Relaxed surfaces of Cd2ZnO3 (Imm2)

Miller indices refer to the conventional cell with roughly a = 3.5 Å, b = 10.6 Å, c = 5.0 Å. A slab's termination, or an adsorbate's site, needn't be the most stable one. Unless it was free, the lattice is the bulk crystal's, which may come from another functional.

A (100) slab (12 Cd, 18 O and 6 Zn atoms), relaxed in r2SCAN+D3(BJ):
36
Lattice="4.9075 0 0 0 10.383 0 0 0 22.8969" pbc="T T F"
O 3.883 1.591 7.121
O 3.883 8.792 7.121
Cd 4.745 3.466 7.326
O 3.587 5.191 7.277
Cd 4.745 6.917 7.326
Zn 4.722 0 7.555
Cd 2.475 1.711 8.787
Cd 2.475 8.672 8.787
O 1.373 3.583 8.866
Zn 2.489 5.191 8.89
O 1.373 6.8 8.866
O 1.125 0 8.976
O 3.823 1.612 10.553
Cd 0.035 3.492 10.626
O 3.543 5.191 10.59
Cd 0.035 6.891 10.626
O 3.823 8.771 10.553
Zn 0.029 0 10.651
Zn 2.483 5.191 12.246
O 1.09 0 12.307
Cd 2.488 1.7 12.271
O 1.369 3.579 12.344
O 1.369 6.804 12.344
Cd 2.488 8.683 12.271
O 3.579 5.191 13.921
Zn 0.035 0 14.007
O 3.827 1.609 14.031
O 3.827 8.774 14.031
Cd 0.021 3.481 14.11
Cd 0.021 6.902 14.11
Zn 2.269 5.191 15.342
O 1.133 0 15.62
Cd 2.291 1.725 15.57
Cd 2.291 8.658 15.57
O 1.43 3.6 15.776
O 1.43 6.783 15.776

A (010) slab (6 Cd, 9 O and 3 Zn atoms), relaxed in r2SCAN+D3(BJ) with the first 6 atoms held:
18
Lattice="3.4068 0 0 0 4.9075 0 0 0 28.3476" pbc="T T F"
Zn 1.703 2.474 12.381
O 0 3.509 12.381
O 1.703 1.36 13.988
Cd 0 4.903 14.075
Cd 1.703 2.45 15.88
O 0 3.813 15.966
O 1.703 1.011 7.209
Zn 0 0.297 7.459
Cd 1.703 2.488 8.831
O 0 3.824 8.814
Cd 0 0.021 10.72
O 1.703 1.385 10.753
Zn 0 0.031 17.561
O 1.703 1.064 17.58
O 0 3.812 19.176
Cd 1.703 2.461 19.304
Cd 0 0.205 20.904
O 1.703 1.377 21.186

A (010) slab (6 Cd, 9 O and 3 Zn atoms), relaxed in r2SCAN+D3(BJ):
18
Lattice="3.4068 0 0 0 4.9075 0 0 0 28.1499" pbc="T T F"
O 1.703 1.365 7.222
Cd 0 0.178 7.399
Zn 1.703 2.461 8.823
O 0 3.495 8.878
O 1.703 1.34 10.463
Cd 0 4.88 10.604
Cd 1.703 2.407 12.368
O 0 3.773 12.474
O 1.703 1.023 14.075
Zn 0 4.894 14.075
O 0 3.773 15.676
Cd 1.703 2.407 15.782
Cd 0 4.88 17.546
O 1.703 1.34 17.687
Zn 1.703 2.461 19.327
O 0 3.495 19.272
Cd 0 0.178 20.751
O 1.703 1.365 20.928

A (100) slab (18 Cd, 27 O and 9 Zn atoms), relaxed in r2SCAN+D3(BJ) with the first 18 atoms held:
54
Lattice="4.9075 0 0 0 10.383 0 0 0 28.007" pbc="T T F"
O 1.055 0 12.3
Cd 2.45 1.693 12.3
O 1.36 3.585 12.3
Zn 2.474 5.191 12.3
O 1.36 6.798 12.3
Cd 2.45 8.69 12.3
Zn 0.02 0 14.004
O 3.813 1.607 14.004
Cd 4.903 3.498 14.004
O 3.509 5.191 14.004
Cd 4.903 6.885 14.004
O 3.813 8.776 14.004
O 1.055 0 15.707
Cd 2.45 1.693 15.707
O 1.36 3.585 15.707
Zn 2.474 5.191 15.707
O 1.36 6.798 15.707
Cd 2.45 8.69 15.707
O 3.852 1.589 7.121
O 3.852 8.794 7.121
Cd 4.72 3.462 7.317
O 3.567 5.191 7.298
Cd 4.72 6.921 7.317
Zn 4.696 0 7.555
Cd 2.449 1.708 8.795
Cd 2.449 8.675 8.795
O 1.352 3.583 8.853
Zn 2.467 5.191 8.912
O 1.352 6.8 8.853
O 1.094 0 8.98
Zn 4.894 0 10.648
O 3.785 1.613 10.566
Cd 0.002 3.487 10.596
O 3.519 5.191 10.618
Cd 0.002 6.896 10.596
O 3.785 8.77 10.566
Zn 4.894 0 17.359
O 3.785 1.613 17.441
Cd 0.002 3.487 17.411
O 3.519 5.191 17.389
Cd 0.002 6.896 17.411
O 3.785 8.77 17.441
O 1.094 0 19.027
Zn 2.467 5.191 19.095
Cd 2.449 1.708 19.212
O 1.352 3.583 19.154
O 1.352 6.8 19.154
Cd 2.449 8.675 19.212
Zn 4.696 0 20.453
Cd 4.72 3.462 20.691
O 3.567 5.191 20.709
Cd 4.72 6.921 20.691
O 3.852 1.589 20.886
O 3.852 8.794 20.886
